Relaxed structures from a DFT study of interstitial H near the interface of amorphous HfO2 on amorphous Al2O3

They can include metastable forms and reference structures, such as a clean host or a free molecule. Learned potentials proposed many of the starting structures, and made any amorphous part.

A periodic cell (Al52HHf40O158, net moment 1 μB), relaxed in r2SCAN:
251
Lattice="11 0 0 0 11 0 0 0 23.3476" pbc="T T T"
Al 3.327 7.193 0.025
O 0.78 4.564 0.123
Hf 0.041 6.615 0.251
Hf 4.718 2.311 0.438
Hf 1.229 9.576 0.351
O 2.431 0.231 0.45
O 9.721 3.08 0.451
O 3.768 5.482 0.536
O 7.104 7.245 0.644
Hf 8.194 1.995 1.04
Hf 4.53 10.013 0.993
O 1.723 7.669 1.16
O 9.983 8.239 1.161
Hf 8.006 8.96 1.172
O 8.446 0.046 1.436
O 4.426 7.827 1.352
O 7.528 4.915 1.557
O 1.016 1.989 1.65
Hf 5.375 5.814 1.876
O 6.25 9.781 1.938
O 4.395 1.126 1.951
O 5.086 3.734 1.95
O 10.22 5.669 1.98
Hf 0.128 3.823 2.131
O 0.763 9.993 2.288
O 3.301 9.921 2.555
Hf 2.312 0.747 2.744
O 7.178 1.903 2.774
O 1.676 4.46 3.054
Hf 2.925 7.967 3.089
Hf 10.652 8.428 3.146
O 8.409 9.061 3.206
Hf 8.47 5.281 3.301
O 9.563 3.467 3.437
O 3.953 6.248 3.358
O 6.67 6.48 3.458
Hf 7.281 10.947 3.506
Hf 5.303 2.523 3.666
O 1.168 7.286 3.695
O 3.46 1.794 4.112
O 9.448 6.966 4.161
O 1.239 0.876 4.428
O 7.152 4.051 4.379
O 8.967 0.622 4.53
O 4.55 4.152 4.653
Hf 2.676 5.08 4.658
Hf 7.522 7.923 4.789
O 3.283 8.61 4.91
O 10.76 9.21 4.968
Hf 8.41 2.563 5.062
O 6.626 9.816 5.141
O 6.487 1.651 5.258
Hf 10.747 0.147 5.479
O 1.903 3.463 5.563
Hf 5.748 5.523 5.633
O 7.755 6.089 5.819
O 5.735 7.567 5.769
O 1.334 6.01 6.019
O 4.207 0.259 6.079
Hf 2.637 1.597 6.11
O 10.031 5.024 6.061
Hf 10.53 7.146 6.063
Hf 4.668 9.274 6.094
O 10.316 2.135 6.215
O 8.71 8.489 6.288
O 3.823 5.858 6.451
O 1.42 0.011 6.818
O 4.31 2.801 7.031
O 8.107 3.159 6.953
Hf 0.603 4.082 6.988
Hf 5.653 1.244 7.213
O 0.922 8.197 7.279
O 9.881 10.638 7.388
O 6.264 4.986 7.519
Hf 8.426 5.088 7.498
Hf 7.885 9.829 7.473
O 7.709 0.814 7.571
Hf 2.529 6.921 7.649
O 1.598 2.407 7.835
O 3.695 8.662 7.842
O 5.842 10.117 7.777
O 9.703 6.796 7.875
Hf 9.408 1.791 8.097
Hf 0.625 9.926 8.332
O 10.068 3.813 8.436
O 1.511 5.281 8.373
Hf 4.853 4.029 8.625
O 3.844 0.776 8.677
O 5.984 2.363 8.948
O 4.097 5.904 9.292
O 8.319 9.179 9.271
O 10.983 0.805 9.366
Hf 4.272 9.916 9.431
O 8.335 5.473 9.546
Hf 2.2 1.646 9.608
O 3.162 3.507 9.698
O 2.099 10.313 9.732
Hf 9.408 7.319 9.831
O 2.147 7.289 9.893
O 10.943 8.695 9.887
O 8.853 2.182 10.004
O 5.776 8.438 10.029
Hf 2.149 5.227 10.28
Hf 9.565 4.053 10.523
O 5.818 10.933 10.467
O 0.753 3.792 10.563
O 5.585 3.991 10.807
Hf 5.579 1.892 10.885
Hf 4.542 7.107 10.87
O 10.505 6.053 11.003
Hf 7.249 9.593 11.023
O 3.697 1.495 11.249
O 3.604 8.909 11.221
Hf 10.189 0.837 11.286
Hf 1.492 8.861 11.306
O 8.369 7.868 11.476
O 1.268 1.446 11.59
O 8.247 0.255 11.751
O 3.184 5.951 11.998
O 6.135 6.482 12.035
O 10.147 2.69 12.126
O 8.235 4.431 12.06
Al 6.501 4.737 12.066
O 10.977 10.101 12.09
Al 0.853 3.174 12.227
Al 2.728 1.207 12.728
O 6.475 2.071 12.696
Al 10.723 6.274 12.761
O 1.097 7.446 12.825
Al 7.48 7.331 12.957
O 6.826 9.087 12.976
O 0.615 4.773 13.104
O 2.122 10.461 13.22
Al 8.121 1.312 13.316
O 2.23 2.913 13.357
O 4.249 0.638 13.638
O 9.049 6.343 13.565
Al 2.71 6.616 13.609
O 9.818 0.709 13.678
O 6.563 4.564 13.862
Al 0.337 10.65 13.855
Al 8.355 4.524 13.97
O 3.528 8.191 13.997
Al 5.629 1.533 14.185
O 8.623 2.79 14.301
Al 3.571 10.016 14.252
O 7.019 0.456 14.525
O 4.354 5.846 14.478
Al 6.824 9.687 14.648
Al 1.515 4.091 14.666
O 6.735 7.297 14.732
O 0.866 1.19 14.879
Al 10.222 2.101 14.895
Al 4.88 7.511 15.005
Al 5.362 4.586 15.128
O 1.934 5.843 15.064
O 10.821 9.617 15.202
O 10.833 3.792 15.347
O 5.171 9.49 15.299
O 5.217 2.768 15.406
O 8.219 9.156 15.607
O 8.42 5.187 15.786
O 3.084 10.821 15.775
Al 8.204 7.274 15.862
Al 2.193 1.349 16.024
O 2.408 3.203 15.976
O 9.977 7.061 16.201
O 9.654 1.187 16.304
Al 9.326 10.391 16.327
Al 10.254 5.173 16.423
Al 0.056 8.434 16.491
O 4.282 7.322 16.674
Al 2.297 6.261 16.796
O 5.848 4.884 16.871
Al 4.35 10.288 16.989
O 1.626 7.92 17.144
Al 5.51 2.366 17.17
Al 7.632 4.657 17.32
O 0.737 5.505 17.343
O 5.33 0.689 17.396
O 7.248 2.839 17.36
Al 8.515 1.642 17.526
O 7.357 7.144 17.473
O 10.347 9.682 17.623
O 8.021 10.963 17.606
O 2.495 1.555 17.735
Al 2.541 3.394 17.767
Al 5.605 7.588 17.796
O 9.596 4.378 17.926
O 3.2 5.167 17.893
O 5.516 9.301 18.02
O 2.963 10.073 18.193
O 4.418 3.154 18.412
Al 4.909 4.96 18.446
Al 2.121 8.66 18.673
Al 6.845 10.252 18.668
O 1.177 3.551 18.941
Al 0.168 5.058 19.015
O 9.156 2.042 19.093
O 7.625 5.108 19.069
Al 2.697 0.514 19.233
O 5.319 6.56 19.17
Al 10.706 10.384 19.21
Al 8.014 6.969 19.252
O 0.864 0.643 19.537
O 9.734 6.892 19.488
O 7.658 8.871 19.498
Al 8.839 3.832 19.567
O 0.688 8.999 19.668
O 3.071 7.929 19.932
O 1.122 6.268 19.962
O 6.715 0.43 20.091
Al 1.02 2.314 20.183
O 2.77 2 20.281
O 5.389 4.412 20.27
Al 3.994 3.22 20.401
Al 0.004 7.569 20.449
O 9.478 10.799 20.41
Al 8.291 1.254 20.456
O 10.272 4.25 20.526
O 3.77 10.655 20.536
Al 2.702 6.333 20.772
O 7.897 2.992 20.874
Al 5.732 6.072 20.98
O 7.271 6.966 20.985
O 3.005 4.562 21.114
Al 3.986 8.893 21.135
Al 5.27 0.309 21.242
Al 7.237 8.697 21.198
O 5.086 2.245 21.441
O 5.666 9.383 21.491
Al 6.435 3.467 21.65
O 4.347 6.976 21.71
O 0.501 2.447 21.885
O 0.012 8.166 22.148
Al 9.592 10.484 22.132
O 8.374 0.894 22.337
Al 10.405 3.923 22.331
O 6.424 5.074 22.406
O 1.954 6.413 22.415
O 8.322 9.306 22.461
H 7.544 0.437 22.567
O 9.457 5.577 22.702
O 3.163 8.993 22.784
Al 2.53 4.614 22.893
O 0.053 10.984 22.888
O 5.3 0.379 23.032
O 2.859 2.853 23.214
Al 1.381 1.627 23.261
O 6.697 2.672 23.31
Al 7.793 5.742 23.33

A periodic cell (Al52HHf40O158, charge -1), relaxed in r2SCAN:
251
Lattice="11 0 0 0 11 0 0 0 23.3476" pbc="T T T"
Al 3.338 7.173 0.029
O 0.777 4.539 0.171
Hf 0.074 6.568 0.21
Hf 4.71 2.259 0.428
Hf 1.222 9.494 0.4
O 3.77 5.462 0.547
O 7.24 7.344 0.535
O 9.699 3.183 0.6
O 2.42 0.166 0.653
Hf 8.254 1.87 0.771
Hf 8.155 9.005 1.045
Hf 4.534 9.996 1.012
O 10.161 8.318 1.122
O 1.779 7.589 1.19
O 4.453 7.831 1.348
O 8.675 0.031 1.467
O 7.48 5.044 1.57
O 0.985 1.951 1.717
O 6.384 9.882 1.734
Hf 5.343 5.791 1.88
O 5.083 3.766 1.974
O 10.228 5.732 2.039
O 4.472 1.161 2.063
Hf 0.105 3.811 2.166
O 0.953 9.805 2.429
O 7.137 1.792 2.652
O 3.499 9.947 2.729
Hf 2.377 0.729 2.796
O 1.699 4.416 3.049
Hf 2.908 8.014 3.089
Hf 10.692 8.248 3.141
O 8.476 9.027 3.142
Hf 8.433 5.282 3.318
Hf 7.421 10.902 3.336
O 3.926 6.298 3.355
O 9.573 3.526 3.548
O 6.608 6.477 3.498
Hf 5.301 2.632 3.669
O 1.223 7.126 3.73
O 3.48 1.852 4.162
O 9.414 6.957 4.211
O 7.105 3.991 4.334
O 8.973 0.551 4.5
O 1.264 0.859 4.47
O 4.518 4.235 4.623
Hf 2.602 5.188 4.62
Hf 7.461 7.953 4.721
O 6.352 9.765 4.678
Hf 8.399 2.517 5.033
O 3.189 8.518 4.994
O 10.789 9.125 4.962
O 6.448 1.591 5.183
Hf 10.769 0.077 5.484
O 1.899 3.533 5.586
Hf 5.71 5.571 5.643
O 7.732 6.076 5.782
O 5.755 7.609 5.858
Hf 4.633 9.298 6.013
O 4.168 0.276 6.083
Hf 2.617 1.642 6.118
O 10.046 5.1 6.143
O 1.315 6.065 6.071
Hf 10.513 7.194 6.107
O 10.284 2.077 6.177
O 8.574 8.636 6.212
O 3.808 5.888 6.468
O 1.41 0.02 6.848
O 8.104 3.18 6.897
O 4.323 2.821 7.018
Hf 0.628 4.148 7.024
Hf 5.649 1.251 7.188
O 0.903 8.217 7.335
O 9.899 10.622 7.411
O 7.727 0.828 7.525
O 6.259 4.999 7.521
Hf 8.406 5.114 7.486
Hf 7.916 9.841 7.59
Hf 2.55 6.969 7.661
O 5.877 10.127 7.673
O 1.577 2.438 7.849
O 3.693 8.712 7.838
O 9.565 6.946 7.868
Hf 9.428 1.803 8.074
O 10.058 3.814 8.422
O 1.483 5.354 8.415
Hf 0.635 9.943 8.381
Hf 4.872 4.024 8.636
O 3.835 0.793 8.662
O 5.987 2.349 8.942
O 4.11 5.899 9.297
O 10.977 0.821 9.379
O 8.386 9.253 9.382
Hf 4.26 9.94 9.422
O 8.358 5.483 9.54
Hf 2.195 1.663 9.623
O 3.167 3.516 9.697
O 2.107 10.349 9.762
O 2.242 7.326 9.939
Hf 9.418 7.337 9.875
O 10.985 8.675 9.93
O 8.851 2.185 9.991
O 5.776 8.458 10.002
Hf 2.172 5.236 10.297
O 5.834 10.949 10.414
Hf 9.568 4.057 10.516
O 0.767 3.796 10.56
O 5.603 3.98 10.796
Hf 5.592 1.892 10.913
Hf 4.51 7.149 10.859
O 10.51 6.047 11.01
Hf 7.223 9.607 11.065
O 3.633 8.975 11.242
Hf 10.155 0.859 11.296
O 3.707 1.49 11.263
Hf 1.511 8.905 11.373
O 8.356 7.868 11.497
O 1.263 1.457 11.593
O 8.205 0.29 11.764
O 8.231 4.426 12.036
Al 6.501 4.761 12.049
O 3.192 5.941 12.004
O 6.118 6.499 12.005
O 10.147 2.706 12.123
O 10.938 10.12 12.09
Al 0.852 3.187 12.231
Al 2.715 1.22 12.74
O 6.408 2.054 12.752
Al 10.723 6.272 12.771
O 1.089 7.446 12.826
Al 7.455 7.322 12.972
O 6.798 9.083 12.983
O 0.62 4.779 13.109
O 2.097 10.43 13.154
Al 8.071 1.318 13.345
O 2.229 2.926 13.354
O 9.047 6.332 13.559
Al 2.714 6.579 13.625
O 4.172 0.651 13.716
O 9.782 0.714 13.692
O 6.585 4.632 13.837
Al 0.311 10.66 13.851
Al 8.361 4.533 13.964
O 3.482 8.172 13.973
Al 3.514 9.984 14.237
Al 5.574 1.507 14.295
O 8.606 2.798 14.295
O 7.001 0.439 14.532
O 4.351 5.872 14.456
Al 1.513 4.062 14.691
O 6.723 7.289 14.73
Al 6.808 9.679 14.661
O 0.859 1.188 14.844
Al 10.198 2.103 14.914
Al 4.856 7.536 14.995
Al 5.392 4.652 15.113
O 1.939 5.809 15.084
O 5.128 9.462 15.233
O 10.822 9.611 15.186
O 5.204 2.886 15.348
O 10.819 3.79 15.339
O 8.24 9.133 15.548
O 8.417 5.186 15.787
O 2.917 10.669 15.764
Al 8.209 7.268 15.858
Al 2.167 1.282 16.044
O 2.377 3.147 15.998
O 9.987 7.052 16.193
O 9.665 1.206 16.34
Al 9.327 10.395 16.29
Al 10.238 5.155 16.439
Al 0.057 8.436 16.494
O 4.287 7.332 16.668
Al 2.265 6.232 16.825
O 5.181 0.758 16.878
O 5.855 4.907 16.874
Al 4.291 10.271 16.926
Al 5.481 2.404 17.102
O 1.62 7.901 17.159
O 7.23 2.814 17.314
Al 7.635 4.614 17.317
O 0.714 5.478 17.363
O 7.366 7.175 17.459
O 7.989 10.916 17.471
Al 8.478 1.598 17.572
O 10.342 9.692 17.601
O 2.469 1.502 17.756
Al 2.534 3.345 17.79
Al 5.617 7.623 17.774
O 9.572 4.327 17.927
O 3.194 5.15 17.905
O 5.535 9.356 17.915
O 2.981 10.057 18.217
O 4.421 3.136 18.398
Al 4.915 4.979 18.455
Al 6.911 10.188 18.61
Al 2.117 8.654 18.69
O 1.156 3.52 18.954
Al 0.135 5.021 19.039
O 7.608 5.103 19.049
O 9.049 1.991 19.16
O 5.338 6.612 19.16
Al 8.006 6.943 19.245
Al 10.665 10.376 19.216
Al 2.706 0.489 19.287
O 9.736 6.824 19.469
O 7.652 8.831 19.479
O 0.85 0.61 19.601
Al 8.79 3.773 19.587
O 0.653 8.973 19.641
O 6.564 0.525 19.697
O 1.122 6.229 19.968
O 3.05 7.939 19.975
Al 0.997 2.297 20.226
O 2.754 2.002 20.28
O 5.322 4.478 20.258
O 9.374 10.723 20.34
Al 3.97 3.228 20.408
Al 10.998 7.535 20.424
O 10.244 4.173 20.55
O 3.845 10.671 20.537
Al 8.073 1.241 20.595
O 7.745 3.045 20.835
Al 2.693 6.321 20.795
Al 5.734 6.125 20.975
O 7.307 6.982 21.003
O 2.972 4.538 21.149
Al 5.448 0.317 21.244
Al 7.316 8.737 21.217
Al 4.004 8.941 21.151
O 5.037 2.32 21.489
O 5.716 9.368 21.512
Al 6.359 3.519 21.682
O 4.34 6.983 21.727
H 6.958 0.596 21.871
O 0.55 2.45 21.956
O 0.056 8.052 22.128
Al 9.658 10.713 22.069
O 8.938 1.28 22.287
Al 10.392 3.854 22.368
O 6.387 5.13 22.422
O 1.962 6.37 22.442
O 8.461 9.419 22.413
O 9.467 5.54 22.715
O 3.133 8.984 22.804
O 0.212 10.935 22.825
Al 2.522 4.57 22.923
O 4.929 0.383 23.012
Al 1.384 1.556 23.324
O 6.652 2.713 23.327
O 2.839 2.813 23.294
Al 7.796 5.777 23.297

A periodic cell (Al52HHf40O158, net moment 1 μB), relaxed in r2SCAN:
251
Lattice="11 0 0 0 11 0 0 0 23.3476" pbc="T T T"
O 0.768 4.61 0.113
H 6.029 8.587 0.092
Hf 10.942 6.647 0.211
O 2.475 0.437 0.388
Hf 4.775 2.265 0.448
Hf 1.345 9.756 0.524
O 9.734 3.033 0.563
O 3.838 5.556 0.552
O 6.886 7.18 0.683
Hf 8.207 1.808 0.795
Hf 4.604 10.037 1.037
O 9.689 8.046 1.204
Hf 7.896 8.968 1.172
O 1.308 7.826 1.385
O 4.343 7.853 1.44
O 8.462 10.925 1.453
O 7.451 4.998 1.626
O 1.125 2.102 1.694
O 5.074 3.735 1.949
Hf 5.382 5.836 1.932
O 4.45 1.066 2.003
O 10.155 5.631 2.034
Hf 0.083 3.857 2.183
O 6.188 9.806 2.209
O 3.024 9.92 2.311
O 0.522 10.173 2.325
O 7.087 1.78 2.592
Hf 2.382 0.866 2.769
Hf 10.688 8.404 3.018
O 1.652 4.529 3.079
Hf 2.887 7.986 3.105
O 8.439 9.109 3.239
Hf 8.472 5.302 3.357
O 3.922 6.291 3.394
O 9.589 3.51 3.547
O 6.638 6.517 3.529
Hf 7.408 10.962 3.529
Hf 5.391 2.674 3.683
O 1.196 7.311 3.903
O 3.576 1.859 4.136
O 9.463 7.003 4.141
O 7.125 3.975 4.344
O 9.079 0.647 4.449
O 1.355 0.922 4.471
O 4.578 4.248 4.635
Hf 2.662 5.136 4.664
Hf 7.579 7.951 4.791
O 3.455 8.822 4.76
O 10.774 9.195 4.918
O 6.553 1.535 5.094
Hf 8.489 2.564 5.072
O 6.712 9.856 5.184
Hf 10.84 0.104 5.445
O 1.965 3.484 5.581
Hf 5.763 5.59 5.651
O 7.805 6.03 5.726
O 5.835 7.62 5.879
O 10.08 5.014 6.021
Hf 10.628 7.183 5.987
O 4.274 0.29 6.088
Hf 2.697 1.623 6.137
O 1.368 5.987 6.092
Hf 4.731 9.302 6.134
O 10.35 2.116 6.2
O 8.756 8.452 6.309
O 3.851 5.96 6.439
O 1.475 0.009 6.814
O 8.112 3.17 6.928
O 4.415 2.836 7.009
Hf 0.644 4.104 6.996
Hf 5.716 1.258 7.212
O 0.994 8.22 7.257
O 9.934 10.622 7.347
Hf 7.932 9.828 7.444
O 7.777 0.821 7.469
O 6.311 5.034 7.52
Hf 8.491 5.107 7.458
Hf 2.563 6.926 7.708
O 1.64 2.414 7.836
O 9.792 6.785 7.839
O 3.719 8.696 7.842
O 5.893 10.16 7.803
Hf 9.466 1.778 8.077
Hf 0.668 9.931 8.333
O 10.096 3.804 8.407
O 1.536 5.285 8.414
Hf 4.941 4.039 8.649
O 3.883 0.812 8.673
O 6.051 2.344 8.951
O 8.366 9.186 9.25
O 4.138 5.9 9.287
O 0.001 0.798 9.352
Hf 4.294 9.947 9.443
O 8.38 5.478 9.507
Hf 2.217 1.662 9.626
O 3.227 3.503 9.686
O 2.131 10.341 9.731
Hf 9.46 7.312 9.795
O 2.235 7.29 9.922
O 0.005 8.678 9.875
O 8.886 2.175 9.975
O 5.787 8.45 10.013
Hf 2.197 5.196 10.3
O 0.808 3.74 10.541
Hf 9.586 4.05 10.502
O 5.837 10.933 10.483
O 5.622 3.986 10.781
Hf 5.58 1.883 10.888
Hf 4.534 7.136 10.863
O 10.543 6.027 10.973
Hf 7.278 9.579 11.001
O 3.629 8.949 11.235
Hf 10.19 0.84 11.28
O 3.698 1.484 11.263
Hf 1.518 8.882 11.337
O 8.4 7.851 11.44
O 1.271 1.424 11.599
O 8.25 0.261 11.728
O 8.245 4.422 12.023
Al 6.516 4.753 12.041
O 3.22 5.932 12.002
O 6.147 6.492 12.003
O 10.159 2.698 12.106
O 10.969 10.092 12.078
Al 0.866 3.159 12.223
Al 2.724 1.19 12.743
O 6.455 2.052 12.695
Al 10.741 6.26 12.737
O 1.111 7.435 12.805
Al 7.503 7.324 12.931
O 6.867 9.082 12.952
O 0.645 4.766 13.078
O 2.114 10.428 13.206
Al 8.108 1.297 13.306
O 2.237 2.899 13.357
O 9.066 6.32 13.532
Al 2.73 6.587 13.614
O 4.223 0.625 13.67
O 9.814 0.707 13.657
O 6.572 4.574 13.829
Al 8.361 4.515 13.947
Al 0.324 10.639 13.85
O 3.521 8.173 13.985
Al 5.618 1.512 14.197
O 8.615 2.78 14.274
Al 3.559 9.99 14.263
O 7.017 0.438 14.508
O 4.359 5.846 14.47
Al 6.825 9.669 14.633
Al 1.516 4.067 14.668
O 6.742 7.293 14.701
O 0.858 1.173 14.865
Al 10.208 2.089 14.889
Al 4.883 7.513 14.998
Al 5.374 4.586 15.103
O 1.932 5.82 15.061
O 10.808 9.606 15.191
O 10.821 3.784 15.315
O 5.167 9.472 15.27
O 5.216 2.785 15.37
O 8.215 9.146 15.6
O 8.404 5.171 15.765
O 3.027 10.756 15.79
Al 8.192 7.268 15.851
Al 2.167 1.31 16.042
O 2.386 3.168 15.983
O 9.964 7.048 16.178
O 9.639 1.184 16.302
Al 9.31 10.386 16.329
Al 10.223 5.149 16.408
Al 0.037 8.426 16.485
O 4.291 7.336 16.665
Al 2.25 6.24 16.798
O 5.836 4.855 16.856
Al 4.316 10.284 17.009
Al 5.484 2.383 17.144
O 1.607 7.907 17.151
O 5.263 0.713 17.281
Al 7.622 4.609 17.301
O 0.696 5.488 17.333
O 7.233 2.807 17.357
O 7.336 7.132 17.445
Al 8.512 1.623 17.552
O 10.344 9.68 17.618
O 8.002 10.948 17.582
O 2.434 1.531 17.756
Al 2.512 3.371 17.777
Al 5.601 7.606 17.789
O 9.553 4.307 17.893
O 3.167 5.163 17.881
O 5.519 9.324 18.029
O 2.942 10.075 18.241
O 4.377 3.145 18.389
Al 4.876 4.952 18.421
Al 2.08 8.66 18.684
Al 6.889 10.215 18.69
O 1.132 3.546 18.934
Al 0.113 5.053 19.006
O 7.593 5.077 19.045
O 9.158 2 19.126
O 5.305 6.558 19.145
Al 8.009 6.914 19.202
Al 10.668 10.358 19.238
Al 2.646 0.534 19.276
O 9.748 6.716 19.321
O 7.711 8.812 19.451
O 0.815 0.631 19.591
Al 8.808 3.791 19.561
O 0.625 8.942 19.667
O 6.712 0.445 20.049
O 1.109 6.224 19.981
O 3.028 7.957 19.968
Al 0.93 2.332 20.206
O 5.325 4.413 20.247
O 2.697 2.048 20.305
Al 3.924 3.253 20.448
Al 10.914 7.479 20.354
O 9.392 10.699 20.379
Al 8.286 1.239 20.526
O 10.253 4.167 20.547
O 3.741 10.722 20.573
O 7.815 2.993 20.823
Al 2.655 6.381 20.811
Al 5.74 6.072 20.925
O 7.291 6.948 20.953
Al 3.964 8.968 21.11
Al 5.311 0.312 21.228
O 2.976 4.632 21.175
Al 7.254 8.687 21.151
O 5.672 9.4 21.3
O 5.034 2.246 21.461
Al 6.383 3.473 21.614
O 4.401 7.018 21.682
O 0.513 2.44 21.96
O 10.696 7.847 22.027
Al 9.478 10.491 22.13
O 8.535 0.984 22.302
Al 10.362 3.89 22.386
O 6.379 5.077 22.363
O 2.017 6.56 22.527
O 8.242 9.276 22.486
O 9.358 5.444 22.766
O 3.233 9.025 22.829
O 0.027 10.64 22.815
O 5.332 0.343 23.034
Al 2.544 4.739 22.954
Al 1.557 1.889 23.301
O 6.674 2.735 23.288
O 2.969 3.013 23.265
Al 7.714 5.689 23.343
Al 3.543 7.235 23.284
